Relaxed point defects in V2Mo2O11 (R-3m)

Each is one defect in a periodic cell, named by the atoms that it adds and removes. Nearby atoms may have rearranged, and its site needn't be the most stable one. Unless it was free, the lattice is the bulk crystal's, which may come from another functional.

One V vacancy (Mo8O44V7, charge -5), loosely relaxed in r2SCAN+rVV10:
59
Lattice="-5.3934 -3.1139 8.1521 0 6.2278 8.1521 -5.3934 3.1139 -8.1521" pbc="T T T"
O -6.791 5.407 -1.955
O -9.514 0.728 -1.787
O -1.238 0.726 -1.772
O -5.381 7.887 -1.802
Mo -8.062 1.569 -1.264
Mo -2.706 1.564 -1.263
Mo -5.386 6.202 -1.262
O -5.406 3.105 -0.459
O -2.857 1.633 0.446
O -7.942 1.652 0.447
O -5.417 6.062 0.45
Mo -5.415 3.098 1.267
O -5.412 1.464 1.909
O -6.826 3.917 1.922
O -4.001 3.912 1.932
O -6.655 -0.726 2.014
O -4.134 -0.71 2.017
O -9.343 3.938 2.016
O -1.475 3.933 1.992
O -8.082 6.112 1.996
O -2.728 6.108 1.985
V -5.397 -0.001 3.215
V -8.085 4.673 3.209
V -2.729 4.662 3.188
O -9.33 0.862 4.045
O -1.484 0.854 4.008
O -5.399 7.65 4.027
O -6.701 0.797 4.087
O -4.115 0.822 4.097
O -8.068 3.166 4.114
O -2.725 3.172 4.109
O -6.752 5.394 4.088
O -4.029 5.406 4.083
O -5.389 -1.552 4.196
O -9.445 5.479 4.177
O -1.329 5.481 4.163
V -8.157 1.522 4.908
V -2.632 1.519 4.898
V -5.397 6.316 4.907
O -8.076 0.074 6.218
O -2.693 0.075 6.201
O -6.661 6.952 6.225
O -4.092 6.959 6.193
O -9.347 2.292 6.254
O -6.785 2.29 6.264
O -3.955 2.295 6.302
O -5.373 4.74 6.263
Mo -5.38 3.112 6.919
O -7.899 4.57 7.643
O -5.392 0.194 7.656
O -2.847 4.598 7.661
O -5.401 3.12 8.678
Mo -5.399 0.076 9.384
Mo -8.026 4.633 9.37
Mo -2.752 4.641 9.392
O -5.397 -1.562 9.743
O -9.443 5.46 9.707
O -1.335 5.454 9.766
V -5.405 3.105 13.162

Mo in place of one V atom (Mo9O44V7, charge +1), loosely relaxed in r2SCAN+rVV10:
60
Lattice="-5.3934 -3.1139 8.1521 0 6.2278 8.1521 -5.3934 3.1139 -8.1521" pbc="T T T"
O -6.904 2.232 -5.802
Mo -5.224 3.163 -4.906
O -5.046 1.622 -3.998
O -6.422 4.015 -3.868
O -2.86 2.992 -2.214
O -4.191 5.19 -2.182
O -9.524 0.679 -1.753
Mo -5.497 6.131 -1.353
Mo -2.832 1.504 -1.312
Mo -8.154 1.626 -1.302
O -5.508 3.109 -0.408
O -5.253 6.201 0.329
O -8.098 1.675 0.403
O -2.804 1.81 0.366
Mo -5.453 2.994 1.302
O -0.238 1.337 1.747
O -4.307 8.538 1.653
O -5.502 1.328 1.822
O -2.743 6.091 1.872
O -6.82 3.808 2.005
O -3.988 3.828 2.07
O -6.888 -0.764 2.333
O -9.393 3.698 2.259
V -8.214 4.821 3.034
V -2.848 4.659 3.117
V -5.459 -0.032 3.293
O -9.135 0.891 3.702
O -3.762 0.893 3.77
O -6.584 5.63 3.847
O -2.445 3.189 4.137
O -9.235 5.585 4.093
O -5.198 -1.43 4.228
O -3.886 5.425 4.166
O -6.451 0.93 4.298
O -7.861 3.217 4.339
V -2.711 1.606 4.86
V -5.545 6.204 5.025
V -8.008 1.756 5.091
O -4.193 2.252 5.918
O -5.578 4.622 6.01
O -2.8 0.102 6.069
O -10.741 4.655 6.051
O -6.71 7.005 6.069
O -1.268 6.937 6.222
O -4.23 6.766 6.41
O -1.673 2.337 6.493
O -7.045 2.123 6.603
Mo -5.48 3.034 6.818
O -5.256 0.161 7.778
O -7.761 4.71 7.816
O -2.48 4.998 7.848
O -5.077 3.203 8.459
Mo -5.417 -0.062 9.467
Mo -8.125 4.662 9.481
Mo -2.78 4.687 9.498
O -2.745 2.857 9.864
O -6.778 0.857 10.017
O -4.285 5.41 10.003
O -6.59 2.509 12.094
V -5.553 3.096 13.237
